Relaxed structures from a DFT study of the aqueous equilibrium [Sr(H2O)9]²⁺ + C6H4O2²⁻ ⇌ [Sr(C6H4O2)(H2O)6] + 3 H2O; ligand, in any protonation state: catecholate

They can include metastable forms and fragments. Learned potentials proposed many of the starting structures.

A dissolved species (6 C, 18 H, 9 O and 1 Sr atoms, singlet), relaxed in B3LYP-D4 in a continuum of water:
34
pbc="F F F"
Sr 0.331 0.088 -1.38
O 0.366 -1.253 0.935
C -0.196 -0.658 2
C -0.219 -1.267 3.267
C -0.809 -0.643 4.378
C -1.391 0.618 4.231
C -1.38 1.247 2.975
C -0.794 0.641 1.849
O -0.775 1.234 0.651
H 0.241 -2.256 3.368
H -0.809 -1.146 5.349
H -1.855 1.119 5.086
H -1.833 2.236 2.849
O -0.532 -0.656 -3.761
O -1.432 -1.918 -0.843
O 0.942 2.692 -0.64
O 1.884 1.143 -3.197
O 1.689 -2.07 -2.058
O -2.102 1.32 -1.587
O 2.565 -0.053 0.184
H -1.447 -0.96 -3.867
H -0.374 -0.079 -4.525
H -0.82 -1.896 -0.05
H -1.303 -2.785 -1.252
H 0.29 2.377 0.047
H 0.513 3.44 -1.081
H 2.547 1.808 -2.955
H 2.294 0.624 -3.906
H 2.028 -2.653 -1.362
H 1.295 -2.667 -2.713
H -1.891 1.43 -0.621
H -2.197 2.217 -1.939
H 1.891 -0.629 0.648
H 3.283 -0.647 -0.079

A dissolved species (6 C, 16 H, 8 O and 1 Sr atoms, singlet), relaxed in B3LYP-D4 in a continuum of water:
31
pbc="F F F"
Sr 1.402 -0.479 -0.172
O -0.407 -0.07 1.495
C -1.588 0.416 1.113
C -2.578 0.805 2.038
C -3.82 1.311 1.625
C -4.099 1.44 0.263
C -3.128 1.061 -0.68
C -1.878 0.554 -0.291
O -0.944 0.195 -1.191
H -2.353 0.698 3.104
H -4.564 1.602 2.373
H -5.063 1.832 -0.074
H -3.332 1.157 -1.752
O 1.858 1.054 2.025
O -0.37 -2.358 -1.015
O 3.963 0.005 -0.234
O 2.283 -2.594 1.007
O 1.021 1.919 -1.311
O 2.107 -0.904 -2.67
H 0.901 0.773 2.104
H 2.301 0.714 2.817
H -0.227 -2.803 -1.864
H -0.796 -1.48 -1.235
H 4.577 -0.35 -0.895
H 4.512 0.215 0.536
H 1.725 -3.3 1.368
H 3.113 -2.644 1.507
H 0.147 1.455 -1.458
H 1.366 2.126 -2.192
H 1.531 -0.552 -3.367
H 2.338 -1.796 -2.972

A dissolved species (6 C, 18 H, 9 O and 1 Sr atoms, singlet), relaxed in B3LYP-D4 in a continuum of water:
34
pbc="F F F"
Sr -0.238 0.661 -0.764
O 1.58 -0.522 0.47
C 1.364 -1.179 1.597
C 2.391 -1.774 2.363
C 2.117 -2.466 3.549
C 0.804 -2.589 4.012
C -0.24 -2.008 3.275
C 0.039 -1.321 2.098
O -0.95 -0.728 1.333
H 3.419 -1.68 2
H 2.94 -2.913 4.113
H 0.583 -3.128 4.937
H -1.279 -2.087 3.612
O -1.033 2.409 0.991
O -0.911 2.731 -2.357
O 2.097 1.949 -0.25
O -2.861 0.59 -1.329
O -1.546 0.488 -3.634
O 1.06 0.419 -3.103
O -0.962 -1.572 -2.063
H 1.553 1.187 -3.426
H -0.246 -2.131 -2.398
H -1.202 2.055 -3.036
H -0.934 3.363 0.854
H -1.952 0.424 -4.509
H -2.62 0.579 -2.3
H 2.212 1.091 0.234
H 0.172 0.455 -3.561
H -0.197 3.231 -2.778
H -0.865 2.273 1.937
H -1.825 -0.857 1.73
H -3.358 1.411 -1.193
H 2.129 2.639 0.429
H -1.241 -1 -2.835

A dissolved species (6 C, 14 H, 7 O and 1 Sr atoms, singlet), relaxed in B3LYP-D4 in a continuum of water:
28
pbc="F F F"
Sr -1.282 -0.523 -0.994
O 1.193 0.203 -0.767
C 1.558 0.646 0.447
C 2.882 1.018 0.736
C 3.26 1.478 2.009
C 2.301 1.571 3.02
C 0.972 1.205 2.754
C 0.566 0.742 1.487
O -0.697 0.395 1.227
H 3.624 0.94 -0.065
H 4.3 1.759 2.2
H 2.578 1.926 4.017
H 0.213 1.277 3.54
O -2.43 -2.086 -2.691
O -1.904 -1.922 1.187
O 0.67 -2.288 -1.314
O -3.566 0.656 -1.075
O -0.368 1.501 -2.409
H -3.318 -2.009 -3.074
H -2.108 -2.96 -2.964
H -1.414 -2.723 1.425
H -1.38 -1.157 1.553
H 1.183 -1.449 -1.131
H 0.998 -2.63 -2.158
H -4.413 0.184 -1.043
H -3.739 1.511 -0.651
H 0.458 1.231 -1.916
H -0.138 1.504 -3.35

A dissolved species (6 C, 18 H, 9 O and 1 Sr atoms, singlet), relaxed in B3LYP-D4 in a continuum of water:
34
pbc="F F F"
Sr -0.818 -1.178 0.122
O -1.021 1.348 0.441
C 0.152 1.93 0.194
C 0.458 2.489 -1.064
C 1.722 3.032 -1.357
C 2.714 3.022 -0.377
C 2.43 2.49 0.894
C 1.166 1.957 1.231
O 0.905 1.488 2.444
H -0.334 2.502 -1.821
H 1.918 3.454 -2.347
H 3.707 3.429 -0.585
H 3.201 2.493 1.671
O 1.848 -0.961 0.253
O -2.75 0.379 -1.212
O 0.226 -0.449 -2.206
O -3.08 -1.787 1.255
O -0.34 -0.739 2.634
O -1.657 -2.951 -1.605
O -0.056 -3.528 0.985
H -3.249 -1.525 2.173
H 0.156 0.164 2.578
H -2.168 -3.727 -1.329
H -2.566 0.545 -2.148
H -0.36 -0.412 -2.978
H 0.213 -4.24 0.384
H 2.112 -0.024 0.313
H 0.537 -3.61 1.748
H -2.129 0.988 -0.704
H -3.927 -1.66 0.799
H 2.249 -1.372 1.035
H 0.248 -1.332 3.124
H 0.545 0.467 -2.097
H -2.053 -2.681 -2.448

A dissolved species with 12 outer waters (6 C, 42 H, 21 O and 1 Sr atoms, singlet), relaxed in B3LYP-D4 in a continuum of water:
70
pbc="F F F"
Sr 0.454 -0.186 -0.052
O 0.571 -1.54 2.249
C -0.006 -0.968 3.319
C -0.026 -1.574 4.585
C -0.63 -0.946 5.687
C -1.225 0.308 5.529
C -1.216 0.93 4.271
C -0.621 0.318 3.154
O -0.61 0.895 1.944
H 0.447 -2.555 4.696
H -0.63 -1.442 6.662
H -1.697 0.808 6.38
H -1.679 1.913 4.136
O -0.004 -1.116 -2.527
O -1.349 -2.104 0.467
O 0.602 3.256 1.701
O 1.911 1.408 -1.507
O 2.316 -1.98 -0.42
O -1.293 1.497 -1.138
O 2.524 0.238 1.725
H -0.881 -0.813 -2.851
H 0.685 -0.72 -3.104
H -0.797 -2.084 1.29
H -1.19 -3 0.088
H 0.188 2.358 1.849
H -0.16 3.798 1.395
H 2.496 2.011 -0.985
H 2.421 0.933 -2.195
H 2.166 -2.752 0.173
H 2.615 -2.347 -1.278
H -1.894 1.873 -0.457
H -0.908 2.235 -1.658
H 2.026 -0.534 2.094
H 3.376 -0.12 1.438
O -1.8 4.494 0.889
H -1.665 4.742 -0.056
H -2.312 3.661 0.869
O -1.251 5.254 -1.712
H -0.706 4.533 -2.102
H -2.039 5.304 -2.274
O 2.443 -0.29 -3.615
H 2.684 -0.04 -4.519
H 2.78 -1.208 -3.49
O -3.693 -0.685 -0.043
H -3.559 -0.548 -1.001
H -2.909 -1.221 0.218
O 0.251 3.169 -2.74
H 0.932 2.553 -2.366
H 0.135 2.91 -3.666
O 0.395 -3.769 -2.901
H -0.067 -4.089 -3.691
H 0.153 -2.808 -2.815
O 1.502 -3.899 1.434
H 0.78 -4.235 0.864
H 1.12 -3.098 1.887
O -2.618 -0.204 -2.743
H -2.222 0.544 -2.225
H -3.056 0.203 -3.505
O -0.534 -4.569 -0.456
H -0.221 -4.399 -1.379
H -1.109 -5.346 -0.505
O 2.917 3.196 0.251
H 2.065 3.257 0.761
H 3.055 4.081 -0.117
O -2.894 1.828 1.081
H -3.33 1.019 0.732
H -2.047 1.477 1.503
O 2.991 -2.901 -2.968
H 3.705 -3.52 -3.18
H 2.143 -3.394 -3.083

A dissolved species with 12 outer waters (6 C, 40 H, 20 O and 1 Sr atoms, singlet), relaxed in B3LYP-D4 in a continuum of water:
67
pbc="F F F"
Sr 0.556 0.499 -0.006
O -1.571 0.752 1.345
C -2.611 1.306 0.708
C -3.671 1.926 1.391
C -4.753 2.497 0.7
C -4.79 2.447 -0.694
C -3.743 1.825 -1.395
C -2.649 1.253 -0.724
O -1.638 0.657 -1.379
H -3.635 1.958 2.484
H -5.562 2.976 1.259
H -5.627 2.886 -1.244
H -3.764 1.773 -2.488
O 1.388 2.008 2.02
O 0.883 -2.005 -0.806
O 3.228 0.614 -0.089
O 0.913 -1.212 2.113
O 0.414 3.015 -0.858
O 1.369 0.564 -2.651
H 0.723 1.945 2.747
H 2.238 1.695 2.391
H 0.876 -2.14 -1.782
H 0.157 -2.55 -0.427
H 3.575 1.181 -0.815
H 3.647 0.898 0.751
H 0.501 -2.048 1.844
H 1.856 -1.446 2.294
H 0.053 3.018 -1.769
H 1.205 3.573 -0.889
H 0.689 1.11 -3.106
H 1.318 -0.326 -3.068
O -2.461 -1.832 -1.797
H -2.085 -2.359 -1.062
H -2.122 -0.901 -1.646
O -1.52 -2.56 -4.203
H -1.905 -2.3 -3.319
H -1.913 -1.947 -4.843
O -0.743 2.169 -3.257
H -1.354 2.371 -3.978
H -1.226 1.551 -2.608
O 3.677 1.977 -2.423
H 2.871 1.452 -2.662
H 4.383 1.64 -2.994
O 3.563 -1.781 2.474
H 3.689 -2.048 1.523
H 3.863 -2.524 3.018
O 1.03 -2.026 -3.546
H 1.653 -2.598 -4.019
H 0.123 -2.239 -3.899
O -1.283 -3.142 0.442
H -1.428 -4.076 0.651
H -1.671 -2.622 1.201
O -0.442 -1.007 4.499
H -0.005 -1.473 5.227
H 0.163 -1.091 3.722
O 3.92 0.933 2.582
H 3.919 -0.047 2.692
H 4.719 1.259 3.021
O -2.324 -1.567 2.356
H -1.845 -1.604 3.205
H -2.048 -0.677 1.974
O -0.802 1.701 3.677
H -0.669 0.879 4.188
H -1.187 1.368 2.808
O 3.603 -2.112 -0.205
H 2.652 -2.29 -0.382
H 3.634 -1.128 -0.274
